Relaxed surfaces of CaTiO3 (R-3)

Miller indices refer to the conventional cell with roughly a = 5.3 Å, c = 15.1 Å. A slab's termination, or an adsorbate's site, needn't be the most stable one. Unless it was free, the lattice is the bulk crystal's, which may come from another functional.

A (01-12) slab (6 Ca, 18 O and 6 Ti atoms), relaxed in r2SCAN:
30
Lattice="5.2845 0 0 0 5.8599 0 0 0 25.4955" pbc="T T F"
O 4.753 3.134 7.568
O 3.714 0.435 7.909
Ca 2.75 4.199 7.851
Ti 5.129 1.531 8.304
O 1.142 0.008 8.583
O 1.647 2.472 8.987
Ti 2.559 0.96 9.543
Ca 0.078 4.203 9.709
O 4.327 1.853 9.929
O 3.195 4.836 10.14
O 2.03 0.873 11.348
O 1.009 3.931 11.776
Ca 0.022 1.791 11.939
Ti 2.652 4.816 11.929
O 3.728 3.441 12.645
O 4.199 0.036 12.85
Ca 2.621 1.686 13.556
Ti 5.274 4.521 13.566
O 1.634 5.406 13.72
O 0.612 2.604 14.147
O 4.732 4.501 15.355
O 3.6 1.624 15.566
Ca 2.565 5.134 15.787
Ti 0.083 2.517 15.953
O 0.995 1.006 16.508
O 1.5 3.469 16.913
Ti 2.798 1.946 17.191
O 4.212 3.042 17.586
Ca 5.177 5.138 17.644
O 3.174 0.343 17.928

A (11-20) slab (8 Ca, 24 O and 8 Ti atoms), relaxed in r2SCAN:
40
Lattice="5.8599 0 0 1.0942 7.8145 0 0 0 25.1049" pbc="T T F"
O 5.145 1.521 7.67
O 3.055 6.792 7.753
Ca 1.417 1.12 8.328
O 4.575 4.582 8.319
Ca 5.333 6.977 8.483
Ti 4.365 2.757 8.721
O 2.466 3.255 8.818
Ti 2.796 5.328 8.776
O 1.133 5.778 9.619
O 3.635 1.033 9.777
O 5.364 2.855 10.281
O 3.574 6.015 10.32
O 0.811 0.578 10.5
Ca 1.787 2.671 11.052
Ca 5.37 4.953 11.16
Ti 4.758 1.154 11.265
Ti 2.052 6.725 11.296
O 6.02 7.166 11.859
O 1.676 4.771 12.173
O 3.417 1.839 12.39
O 5.919 2.068 12.715
O 2.895 6.951 12.932
O 4.411 4.555 13.246
Ti 4.579 2.753 13.839
Ti 2.52 4.997 13.808
Ca 5.061 6.769 13.945
Ca 1.69 1.237 14.053
O 2.666 3.329 14.605
O 3.973 1.052 14.824
O 0.997 5.707 14.785
O 5.702 2.874 15.328
O 3.439 5.944 15.486
O 1.011 0.652 16.287
Ti 1.775 6.394 16.329
Ti 4.972 1.15 16.384
Ca 5.098 4.745 16.622
Ca 2.06 2.788 16.777
O 5.857 7.139 16.786
O 4.192 2.386 17.435
O 1.517 4.93 17.352

A (0001) slab (6 Ca, 18 O and 6 Ti atoms), relaxed in r2SCAN:
30
Lattice="5.2845 0 0 -2.6423 4.5765 0 0 0 29.1356" pbc="T T F"
Ca 0 0 7.876
O 3.182 0.021 8.42
O 1.07 1.81 8.42
O 3.675 2.745 8.42
Ti 0 3.051 9.325
Ti 2.642 1.526 9.711
O -0.992 1.782 10.646
O 1.595 2.826 10.646
O -0.603 4.544 10.646
Ca 0 0 11.649
Ca 0 3.051 12.481
O 3.714 0.244 13.448
O 0.996 1.238 13.448
O 3.216 3.094 13.448
Ti 2.642 1.526 14.303
Ti 0 0 14.833
O 1.646 0.287 15.688
O 4.213 1.282 15.688
O 2.068 3.008 15.688
Ca 0 3.051 16.655
Ca 2.642 1.526 17.486
O 0.603 1.558 18.49
O -1.595 3.276 18.49
O 0.992 4.32 18.49
Ti 0 0 19.424
Ti 0 3.051 19.811
O -0.54 1.504 20.715
O 1.609 3.357 20.715
O -1.07 4.292 20.715
Ca 2.642 1.526 21.26

A (11-23) slab (10 Ca, 30 O and 10 Ti atoms), relaxed in r2SCAN:
50
Lattice="5.8599 0 0 2.3828 8.8374 0 0 0 26.285" pbc="T T F"
O 1.429 1.143 7.992
O 4.222 3.021 8.042
O 5.191 6.751 8.044
Ca 7.334 6.201 8.072
Ti 2.647 2.459 8.622
O 1.525 4.039 8.755
Ti 4.541 8.294 8.767
O 2.604 7.811 8.956
O 3.511 0.635 9.129
Ca 5.506 1.42 9.348
Ca 4.999 4.682 9.336
O 2.867 2.742 10.483
O 6.883 6.076 10.548
O 4.39 7.99 10.624
O 3.446 5.459 10.799
Ti 2.529 7.336 10.815
Ti 1.948 4.301 10.93
O 5.917 3.382 11.069
O 5.171 0.049 11.322
Ca 3.052 0.862 11.682
Ca 5.222 6.456 12.121
O 1.86 4.068 12.758
O 3.033 7.344 12.778
Ti 5.85 3.097 12.93
O 1.163 1.367 13.047
O 4.503 1.846 13.238
Ti 5.676 0.116 13.355
O 5.015 4.706 13.507
O 6.188 7.981 13.527
Ca 2.827 5.594 14.164
Ca 2.613 2.35 14.603
O 6.355 3.164 14.962
O 7.991 8.668 15.216
Ti 6.101 7.749 15.355
Ti 5.52 4.713 15.47
O 4.602 6.59 15.486
O 3.658 4.059 15.661
O 7.025 5.974 15.737
O 2.799 0.471 15.802
Ca 6.019 1.793 16.937
Ca 3.05 7.367 16.949
O 2.154 2.577 17.156
O 5.444 4.239 17.329
Ti 3.507 3.756 17.518
O 6.523 8.011 17.53
Ti 3.018 0.753 17.663
O 1.443 0.191 18.243
O 2.857 5.299 18.241
Ca 6.574 5.849 18.213
O 4.237 2.069 18.293

A (10-14) slab (8 Ca, 24 O and 8 Ti atoms), relaxed in r2SCAN:
40
Lattice="5.2845 0 0 0 7.8908 0 0 0 26.1076" pbc="T T F"
O 1.562 6.251 7.631
O 0.4 3.588 8.115
O 4.34 7.104 8.141
Ti 0.102 5.361 8.546
Ca 0.036 1.186 8.559
Ca 2.553 3.174 8.896
Ti 2.706 6.779 8.927
O 2.146 0.795 9.179
O 3.618 5.053 9.354
O 1.061 5.742 10.037
O 4.239 2.078 10.348
O 1.665 2.874 11.009
O 3.198 7.163 10.973
Ti 2.668 1.022 11.237
Ca 2.636 4.879 11.547
Ca 5.248 6.601 11.793
Ti 0.006 2.534 11.853
O 1.022 0.716 12.123
O 4.713 4.279 12.233
O 3.754 1.438 12.725
O 1.53 5.641 13.382
O 0.571 2.799 13.875
O 4.262 6.362 13.985
Ca 0.037 0.477 14.315
Ti 5.278 4.544 14.255
Ca 2.649 2.199 14.561
Ti 2.616 6.056 14.87
O 3.62 4.204 15.099
O 2.086 7.805 15.135
O 1.045 5 15.759
O 4.224 1.337 16.07
O 1.666 2.025 16.754
O 3.139 6.283 16.929
Ti 2.579 0.299 17.181
Ca 2.732 3.904 17.212
Ca 5.249 5.892 17.549
Ti 5.183 1.717 17.562
O 4.885 3.49 17.992
O 0.944 7.865 17.966
O 3.722 0.827 18.476

A (20-25) slab (12 Ca, 36 O and 12 Ti atoms), relaxed in r2SCAN:
60
Lattice="5.2845 0 0 -2.6423 12.5816 0 0 0 25.3164" pbc="T T F"
O 2.91 10.008 6.964
O 0.173 0.636 7.364
Ca 3.204 7.956 7.708
O 2.925 3.198 7.821
O -1.136 5.85 7.823
Ti 2.388 11.445 7.801
Ca 2.416 0.895 7.924
Ca -0.148 2.755 8.209
O 0.635 11.45 8.187
O 1.626 6.543 8.381
Ti 2.646 4.837 8.644
O 0.914 4.372 9.324
Ti 0.001 6.273 9.261
O -0.594 7.999 9.422
O -2.151 11.326 9.557
O 1.395 1.378 9.895
Ca -0.078 10.183 10.018
O 3.636 4.985 10.161
O 4.161 1.817 10.335
Ti 5.232 0.148 10.621
Ca -0.012 3.703 11.233
O 0.906 12.13 11.206
Ti 2.583 1.378 11.332
O 0.474 6.283 11.34
O 1.464 9.068 11.582
O 2.058 3.041 12.041
O 1.007 0.168 12.086
Ca 2.583 5.553 12.102
O -1.012 9.534 12.203
Ti 0.045 7.8 12.345
Ti 2.598 9.04 12.972
O 3.654 7.305 13.114
O 4.278 4.091 13.23
Ca 0.06 11.287 13.214
O 3.226 1.217 13.275
O 1.178 7.772 13.735
Ti 2.701 2.88 13.984
O 2.168 10.557 13.977
Ca 0.012 0.555 14.083
O 1.736 4.71 14.11
Ti 0.052 4.11 14.695
O 1.124 2.441 14.982
O -0.994 11.855 15.155
Ca 2.721 6.657 15.299
O 3.89 2.881 15.422
O -0.492 5.514 15.759
O 3.237 8.841 15.895
O 1.728 12.467 15.992
Ti 2.642 10.567 16.056
Ti -0.004 12.002 16.672
O 1.016 10.296 16.936
Ca 0.148 1.503 17.107
O 2.008 5.389 17.129
Ca 2.869 3.364 17.392
O 2.36 1.061 17.496
Ti 0.254 5.395 17.515
O -1.506 10.99 17.494
Ca -0.562 8.884 17.609
O -0.173 3.623 17.952
O -0.268 6.832 18.353
